Relaxed structures: Cmc21 Zn2PN3(100) on Pbca HfO2(010)

1 cell of Zn2PN3(100) on 1 of HfO2(010), with [001] along [100]; the film is strained by +2.4% and −4.1% in the plane and +1.1% along its normal. The learned potential PET-MAD placed the film on the substrate, for up to three pairs of terminations. DFT then relaxed up to 6 Å on each side of the interface, with the rest of the substrate held and the rest of the film rigid, and the same atoms of each slab alone.

The interface (16 Hf, 24 N, 32 O, 8 P and 16 Zn atoms), relaxed in r2SCAN+rVV10:
96
Lattice="5.037 0 0 0 5.2138 0 0 0 50.4" pbc="T T F"
O 2.057 3.417 6.535
O 4.573 4.408 6.538
Hf 3.691 2.945 7.543
Hf 1.172 4.876 7.543
O 2.486 1.197 8.351
O 5.004 1.41 8.351
O 0.038 3.901 8.964
O 2.557 3.921 8.964
Hf 3.79 0.232 9.799
Hf 1.271 2.375 9.799
O 0.634 0.657 10.742
O 3.152 1.951 10.743
O 0.655 3.249 11.557
O 3.173 4.573 11.557
Hf 3.807 2.79 12.498
Hf 1.288 5.031 12.498
O 5.025 1.242 13.412
O 2.506 1.365 13.412
O 2.531 3.849 13.881
O 0.012 3.972 13.881
Hf 3.749 0.183 14.795
Hf 1.23 2.424 14.795
O 1.856 0.645 15.729
O 4.375 1.962 15.729
O 1.856 3.252 16.548
O 4.375 4.569 16.548
Hf 3.749 2.79 17.482
Hf 1.23 5.031 17.482
O 2.531 1.242 18.396
O 0.012 1.365 18.396
O 5.025 3.849 18.865
O 2.506 3.972 18.865
Hf 3.807 0.183 19.779
Hf 1.288 2.424 19.779
O 0.671 0.638 20.706
O 3.19 1.969 20.706
O 0.664 3.255 21.539
O 3.183 4.566 21.539
Hf 3.805 2.8 22.466
Hf 1.286 5.021 22.467
O 0.019 1.268 23.316
O 2.537 1.339 23.316
O 2.515 3.798 23.89
O 5.033 4.023 23.89
Hf 3.707 0.247 24.741
Hf 1.188 2.361 24.741
O 1.78 0.561 25.48
O 4.298 2.046 25.481
N 1.588 2.91 26.94
Zn 3.589 3.023 26.934
Zn 1.071 4.798 26.934
N 4.107 4.91 26.94
P 3.72 0.447 28.327
P 1.201 2.16 28.327
N 2.008 0.678 28.395
N 4.526 1.929 28.395
N 1.633 2.921 29.68
N 4.151 4.899 29.681
Zn 3.619 3.026 29.918
Zn 1.1 4.795 29.917
Zn 3.634 0.423 31.469
Zn 1.116 2.184 31.468
N 1.641 0.295 31.686
N 4.16 2.312 31.687
P 3.732 3.061 33.043
N 2.003 3.255 33.041
N 4.52 4.567 33.044
P 1.214 4.761 33.042
N 1.638 0.297 34.396
N 4.153 2.311 34.398
Zn 3.634 0.425 34.606
Zn 1.112 2.182 34.604
Zn 3.632 3.036 36.185
Zn 1.114 4.787 36.184
N 1.635 2.903 36.392
N 4.157 4.919 36.394
P 3.732 0.454 37.748
N 2.003 0.648 37.746
N 4.52 1.96 37.749
P 1.214 2.154 37.747
N 1.638 2.904 39.101
N 4.153 4.918 39.103
Zn 3.634 3.034 39.32
Zn 1.113 4.787 39.319
Zn 3.627 0.436 40.868
Zn 1.109 2.174 40.867
N 1.631 0.282 41.101
N 4.152 2.326 41.102
P 3.735 3.061 42.484
N 1.993 3.251 42.461
N 4.511 4.571 42.462
P 1.217 4.761 42.484
Zn 3.528 0.536 43.791
Zn 1.006 2.074 43.789
N 1.632 0.264 43.855
N 4.148 2.346 43.856

The strained slab of Cmc21 Zn2PN3(100) alone (24 N, 8 P and 16 Zn atoms), relaxed in r2SCAN+rVV10:
48
Lattice="5.037 0 0 0 5.2138 0 0 0 30.24" pbc="T T F"
N 1.646 2.865 6.657
Zn 3.548 3.138 6.716
Zn 1.029 4.682 6.715
N 4.165 4.955 6.658
P 3.753 0.46 8.027
P 1.235 2.147 8.027
N 2.014 0.641 8.056
N 4.532 1.965 8.057
N 1.647 2.881 9.414
N 4.165 4.94 9.415
Zn 3.639 3.047 9.641
Zn 1.12 4.774 9.64
Zn 3.643 0.432 11.2
Zn 1.125 2.175 11.2
N 1.65 0.286 11.407
N 4.17 2.32 11.409
P 3.74 3.06 12.768
N 2.011 3.254 12.766
N 4.527 4.566 12.769
P 1.221 4.76 12.767
N 1.645 0.296 14.121
N 4.161 2.31 14.123
Zn 3.642 0.424 14.331
Zn 1.12 2.181 14.33
Zn 3.64 3.035 15.91
Zn 1.122 4.786 15.909
N 1.643 2.902 16.117
N 4.165 4.918 16.119
P 3.74 0.453 17.473
N 2.011 0.647 17.471
N 4.527 1.959 17.474
P 1.221 2.153 17.472
N 1.645 2.903 18.826
N 4.161 4.917 18.828
Zn 3.642 3.033 19.045
Zn 1.121 4.786 19.044
Zn 3.634 0.435 20.593
Zn 1.117 2.173 20.592
N 1.639 0.281 20.826
N 4.159 2.325 20.827
P 3.743 3.06 22.209
N 2.001 3.25 22.186
N 4.518 4.57 22.187
P 1.225 4.761 22.209
Zn 3.535 0.535 23.516
Zn 1.014 2.073 23.514
N 1.639 0.263 23.58
N 4.156 2.346 23.581
